Relaxed structures from a DFT study of the reaction RhCl3* → RhCl2* + Cl* on Si-terminated MnP-type RhSi(011) (axes b < a < c) precovered with 3.8 N(CH3)2 per nm²

They can include metastable forms and reference structures, such as a clean host or a free molecule. Learned potentials proposed many of the starting structures, and made any amorphous part.

A slab (C12H36N6Rh48Si48), relaxed in rev-vdW-DF2 with the first 48 atoms held:
150
Lattice="13.2151 0 0 -5.5688 11.9845 0 0 0 25" pbc="T T F"
Si 12.645 1.027 6
Si 5.431 1.414 6
Si 7.949 4.023 6
Si 0.735 4.41 6
Si 3.253 7.019 6
Si 9.255 7.406 6
Si -1.443 10.016 6
Si 4.559 10.403 6
Rh 10.353 0.718 6.726
Rh 1.421 2.201 6.726
Rh 5.657 3.714 6.726
Rh 9.94 5.197 6.726
Rh 0.961 6.71 6.726
Rh 5.244 8.194 6.726
Rh -3.735 9.707 6.726
Rh 0.548 11.19 6.726
Rh 3.475 0.243 6.992
Rh 7.711 1.756 6.992
Rh -1.221 3.239 6.992
Rh 3.015 4.752 6.992
Rh 7.298 6.235 6.992
Rh -1.681 7.748 6.992
Rh 2.602 9.231 6.992
Rh 6.838 10.744 6.992
Si 3.701 2.543 7.718
Si 9.702 2.93 7.718
Si -0.995 5.539 7.718
Si 5.006 5.926 7.718
Si 7.524 8.535 7.718
Si 0.31 8.922 7.718
Si 2.828 11.531 7.718
Si -4.386 11.918 7.718
Si 0.161 2.173 8.795
Si 6.162 2.559 8.795
Si 8.68 5.169 8.795
Si 1.466 5.556 8.795
Si 3.984 8.165 8.795
Si -3.23 8.552 8.795
Si -0.712 11.161 8.795
Si 5.289 11.548 8.795
Rh 6.848 0.35 9.521
Rh 11.084 1.863 9.521
Rh 2.152 3.346 9.521
Rh 6.388 4.859 9.521
Rh -2.544 6.343 9.521
Rh 1.692 7.856 9.521
Rh 5.975 9.339 9.521
Rh -3.004 10.852 9.521
Rh 4.231 1.393 9.709
Rh 8.433 2.933 9.723
Rh -0.461 4.384 9.712
Rh 3.741 5.923 9.709
Rh 8.06 7.384 9.714
Rh -0.954 8.925 9.715
Rh 3.361 10.383 9.729
Rh 7.561 11.921 9.708
Si -0.279 6.699 10.448
Si 9.128 0.727 10.474
Si 1.935 1.081 10.471
Si 4.422 3.712 10.469
Si 10.468 4.066 10.468
Si 5.77 7.068 10.475
Si 8.242 9.71 10.463
Si 1.059 10.067 10.475
Si 5.609 0.456 11.666
Si 11.648 0.818 11.721
Si 0.956 3.409 11.72
Si 6.946 3.817 11.725
Si 9.467 6.409 11.717
Si 2.302 6.762 11.67
Si 4.792 9.404 11.717
Si -2.436 9.817 11.718
Rh 3.3 0.179 12.199
Rh 7.72 1.578 12.224
Rh -1.388 3.161 12.21
Rh 3.014 4.557 12.19
Rh 7.129 6.161 12.211
Rh -1.693 7.584 12.174
Rh 2.437 9.132 12.239
Rh 6.846 10.568 12.188
Rh 0.688 1.135 12.427
Rh 4.997 2.616 12.432
Rh 9.225 4.144 12.425
Rh 0.288 5.605 12.439
Rh 4.524 7.126 12.43
Rh 8.819 8.596 12.41
Rh 4.14 11.597 12.437
Rh -0.159 10.158 12.495
Si 0.51 7.915 13.011
Si 1.854 11.334 13.017
Si 9.921 1.969 13.3
Si 2.713 2.306 13.293
Si 5.193 4.934 13.3
Si -1.979 5.284 13.295
Si 6.542 8.312 13.285
Si -4.184 10.92 13.275
H 7.105 3.599 14.946
H 0.809 3.704 14.88
H 4.42 9.421 14.866
H -2.241 9.609 14.929
N 10.054 1.859 15.037
H -1.165 2.508 15.029
N 2.497 2.461 15.021
N 5.393 4.82 15.031
H 8.969 5.331 14.954
N -2.164 5.579 15.002
N 6.324 8.533 15.002
N -3.982 10.784 15.003
H 8.098 1.141 15.332
H -0.151 6.118 15.294
H 8.275 7.846 15.349
H 4.201 1.289 15.404
H 3.772 6.12 15.361
H 7.394 11.722 15.351
C 1.547 3.374 15.626
C 5.202 9.22 15.614
C -2.811 10.22 15.645
C 11.284 2.164 15.741
C 6.485 4.128 15.686
C 9.785 5.424 15.687
C 9.017 1.333 15.904
C 3.503 1.956 15.935
C 4.58 5.624 15.922
C -1.077 5.979 15.873
C 7.386 8.162 15.915
C -4.859 11.557 15.862
H 2.041 4.276 16.035
H -2.133 10.997 16.047
H 1.13 0.563 16.113
H 5.516 10.186 16.057
H 7.128 4.836 16.243
H 11.668 1.268 16.265
H 9.767 4.531 16.342
H 9.586 6.306 16.324
H 9.335 0.388 16.389
H 4.088 2.777 16.386
H 6.111 3.381 16.414
H 5.181 6.405 16.422
H -1.313 6.93 16.39
H 4.752 8.611 16.421
H 1.006 2.881 16.458
H 11.13 2.951 16.505
H -3.112 9.568 16.488
H -0.881 5.212 16.648
H 7.083 7.327 16.579
H 7.675 9.011 16.559
H 8.778 2.058 16.707
H 4.122 5.001 16.714
H 3.038 1.385 16.762
H -5.054 11.018 16.808
